Relaxed structures: V15Rh

In V15Rh, one V atom in 30 (site 4 of 4) was replaced by Ti or W. All runs used one cell of 32 atoms, in which the atoms and the lattice relaxed.

V15Rh (Pm-3m), relaxed in HSE06:
{"group": "Pm-3m", "cell": {"a": 5.923}, "sites": [["Rh", "1b", 0.5, 0.5, 0.5], ["V", "1a", 0, 0, 0], ["V", "3c", 0, 0.5, 0.5], ["V", "3d", 0, 0, 0.5], ["V", "8g", 0.249, 0.249, 0.249]]}

Ti substituting for V (site 4 of 4) in V15Rh (Pm-3m), 1 in 30, relaxed in r2SCAN:
{"group": "R3m", "cell": {"a": 8.493, "c": 20.472}, "sites": [["Rh", "3a", 0, 0, 0.2506], ["Rh", "3a", 0, 0, 0.7494], ["Ti", "3a", 0, 0, 0.126], ["V", "3a", 0, 0, 0.3747], ["V", "3a", 0, 0, 0.5004], ["V", "3a", 0, 0, 0.6248], ["V", "3a", 0, 0, 0.876], ["V", "3a", 0, 0, 0.9985], ["V", "9b", 0.0008, 0.5004, 0.2503], ["V", "9b", 0.0025, 0.5013, 0.125], ["V", "9b", 0.0029, 0.5015, 0.6248], ["V", "9b", 0.0074, 0.5037, 0.5008], ["V", "9b", 0.1671, 0.3342, 0.3331], ["V", "9b", 0.1676, 0.3352, 0.7082], ["V", "9b", 0.1677, 0.3355, 0.2082], ["V", "9b", 0.1706, 0.3411, 0.0828]]}

Ti substituting for V (site 4 of 4) in V15Rh (Pm-3m), 1 in 30, relaxed in PBEsol:
{"group": "R3m", "cell": {"a": 8.408, "c": 20.403}, "sites": [["Rh", "3a", 0, 0, 0.2506], ["Rh", "3a", 0, 0, 0.7495], ["Ti", "3a", 0, 0, 0.1256], ["V", "3a", 0, 0, 0.3752], ["V", "3a", 0, 0, 0.5004], ["V", "3a", 0, 0, 0.6244], ["V", "3a", 0, 0, 0.8761], ["V", "3a", 0, 0, 0.9987], ["V", "9b", 0.001, 0.5005, 0.2503], ["V", "9b", 0.0028, 0.5014, 0.1252], ["V", "9b", 0.003, 0.5015, 0.625], ["V", "9b", 0.0068, 0.5034, 0.5008], ["V", "9b", 0.1671, 0.3342, 0.3331], ["V", "9b", 0.1678, 0.3355, 0.708], ["V", "9b", 0.1681, 0.3362, 0.208], ["V", "9b", 0.1702, 0.3404, 0.0827]]}

Ti substituting for V (site 4 of 4) in V15Rh (Pm-3m), 1 in 30, relaxed in HSE06 (doubtful: the cells may differ in a second way, such as a distortion that only some of them made, so their differences needn't come from the stated change):
{"group": "R3m", "cell": {"a": 8.562, "c": 19.834}, "sites": [["Rh", "3a", 0, 0, 0.2499], ["Rh", "3a", 0, 0, 0.7493], ["Ti", "3a", 0, 0, 0.1251], ["V", "3a", 0, 0, 0.3732], ["V", "3a", 0, 0, 0.5005], ["V", "3a", 0, 0, 0.6264], ["V", "3a", 0, 0, 0.8785], ["V", "3a", 0, 0, 0.9972], ["V", "9b", 0.0011, 0.5006, 0.2508], ["V", "9b", 0.0023, 0.5011, 0.1245], ["V", "9b", 0.0063, 0.5032, 0.6242], ["V", "9b", 0.008, 0.504, 0.5008], ["V", "9b", 0.1667, 0.3334, 0.2084], ["V", "9b", 0.167, 0.334, 0.3327], ["V", "9b", 0.1677, 0.3355, 0.7082], ["V", "9b", 0.1728, 0.3457, 0.0837]]}

W substituting for V (site 4 of 4) in V15Rh (Pm-3m), 1 in 30, relaxed in r2SCAN:
{"group": "R3m", "cell": {"a": 8.411, "c": 20.837}, "sites": [["Rh", "3a", 0, 0, 0.2499], ["Rh", "3a", 0, 0, 0.7483], ["V", "3a", 0, 0, 0.0016], ["V", "3a", 0, 0, 0.1241], ["V", "3a", 0, 0, 0.376], ["V", "3a", 0, 0, 0.4998], ["V", "3a", 0, 0, 0.6239], ["V", "9b", 0.0003, 0.5002, 0.0001], ["V", "9b", 0.0025, 0.5013, 0.2505], ["V", "9b", 0.0039, 0.5019, 0.1248], ["V", "9b", 0.1672, 0.3345, 0.9592], ["V", "9b", 0.1673, 0.3346, 0.0832], ["V", "9b", 0.1674, 0.3347, 0.7079], ["V", "9b", 0.1675, 0.3349, 0.8329], ["V", "9b", 0.1675, 0.3349, 0.208], ["W", "3a", 0, 0, 0.8762]]}

W substituting for V (site 4 of 4) in V15Rh (Pm-3m), 1 in 30, relaxed in PBEsol:
{"group": "R3m", "cell": {"a": 8.362, "c": 20.615}, "sites": [["Rh", "3a", 0, 0, 0.2499], ["Rh", "3a", 0, 0, 0.7483], ["V", "3a", 0, 0, 0.0018], ["V", "3a", 0, 0, 0.1241], ["V", "3a", 0, 0, 0.376], ["V", "3a", 0, 0, 0.4997], ["V", "3a", 0, 0, 0.6237], ["V", "9b", 0.0003, 0.5001, 0.0001], ["V", "9b", 0.0027, 0.5014, 0.2505], ["V", "9b", 0.0043, 0.5022, 0.1248], ["V", "9b", 0.1668, 0.3335, 0.9593], ["V", "9b", 0.1672, 0.3345, 0.0832], ["V", "9b", 0.1676, 0.3353, 0.8329], ["V", "9b", 0.1678, 0.3356, 0.208], ["V", "9b", 0.1678, 0.3356, 0.7079], ["W", "3a", 0, 0, 0.8763]]}

W substituting for V (site 4 of 4) in V15Rh (Pm-3m), 1 in 30, relaxed in HSE06 (doubtful: the cells may differ in a second way, such as a distortion that only some of them made, so their differences needn't come from the stated change):
{"group": "R3m", "cell": {"a": 8.216, "c": 21.505}, "sites": [["Rh", "3a", 0, 0, 0.2498], ["Rh", "3a", 0, 0, 0.7488], ["V", "3a", 0, 0, 0.0018], ["V", "3a", 0, 0, 0.1225], ["V", "3a", 0, 0, 0.3762], ["V", "3a", 0, 0, 0.5002], ["V", "3a", 0, 0, 0.624], ["V", "9b", 0.0007, 0.5004, 0.3743], ["V", "9b", 0.0009, 0.5005, 0.0001], ["V", "9b", 0.0022, 0.5011, 0.1258], ["V", "9b", 0.004, 0.502, 0.2509], ["V", "9b", 0.1668, 0.3336, 0.2072], ["V", "9b", 0.1677, 0.3354, 0.0831], ["V", "9b", 0.1678, 0.3356, 0.8327], ["V", "9b", 0.168, 0.336, 0.9594], ["W", "3a", 0, 0, 0.8767]]}
